Relaxed structures: Zr8C4O

In Zr8C4O, every O atom was replaced by N or S. Each began in the structure of Zr8C4O, and the atoms and the lattice relaxed within its symmetry.

Zr8C4N (P-4m2), relaxed in PBEsol (VASP):
{"group": "P-4m2", "cell": {"a": 4.607, "c": 9.431}, "sites": [["C", "1a", 0, 0, 0], ["C", "1c", 0.5, 0.5, 0.5], ["C", "2g", 0, 0.5, 0.247], ["N", "1b", 0.5, 0.5, 0], ["Zr", "2e", 0, 0, 0.2419], ["Zr", "2f", 0.5, 0.5, 0.2525], ["Zr", "2g", 0, 0.5, 0.0111], ["Zr", "2g", 0, 0.5, 0.4874]]}

Zr8C4S (P-4m2), relaxed in PBEsol (VASP):
{"group": "P-4m2", "cell": {"a": 4.731, "c": 9.598}, "sites": [["C", "1a", 0, 0, 0], ["C", "1c", 0.5, 0.5, 0.5], ["C", "2g", 0, 0.5, 0.2505], ["S", "1b", 0.5, 0.5, 0], ["Zr", "2e", 0, 0, 0.2409], ["Zr", "2f", 0.5, 0.5, 0.2672], ["Zr", "2g", 0, 0.5, 0.02], ["Zr", "2g", 0, 0.5, 0.4864]]}
